Relaxed crystal structures

Ag2CuPS4 (I-4), relaxed in r2SCAN:
{"group": "I-4", "cell": {"a": 5.645, "c": 10.004}, "sites": [["Ag", "2a", 0, 0, 0], ["Ag", "2c", 0, 0.5, 0.25], ["Cu", "2b", 0, 0, 0.5], ["P", "2d", 0, 0.5, 0.75], ["S", "8g", 0.1927, 0.27, 0.6307]]}

InSb2S4I (C2/m), relaxed in r2SCAN:
{"group": "C2/m", "cell": {"a": 12.726, "b": 3.86, "c": 9.73, "beta": 116.78}, "sites": [["In", "2a", 0, 0, 0], ["Sb", "4i", 0.2152, 0, 0.7714], ["S", "4i", 0.1701, 0, 0.2798], ["S", "4i", 0.3796, 0, 0.0529], ["I", "2d", 0, 0.5, 0.5]]}

CuHg2BS4 (Pmn21), relaxed in r2SCAN:
{"group": "Pmn2_1", "cell": {"a": 7.35, "b": 6.679, "c": 6.3}, "sites": [["Cu", "2a", 0, 0.1411, 0.505], ["Hg", "4b", 0.2419, 0.3154, 0.0267], ["B", "2a", 0, 0.8263, 0.0084], ["S", "2a", 0, 0.8499, 0.3143], ["S", "2a", 0, 0.0836, 0.8678], ["S", "4b", 0.2748, 0.3096, 0.426]]}

Ag2CuPS4 (Pmn21), relaxed in r2SCAN:
{"group": "Pmn2_1", "cell": {"a": 7.196, "b": 6.942, "c": 6.363}, "sites": [["Cu", "2a", 0, 0.1442, 0.505], ["Ag", "4b", 0.2273, 0.3211, 0.0384], ["P", "2a", 0, 0.8274, 0.0214], ["S", "2a", 0, 0.8497, 0.3432], ["S", "2a", 0, 0.0886, 0.8684], ["S", "4b", 0.2621, 0.3247, 0.4319]]}
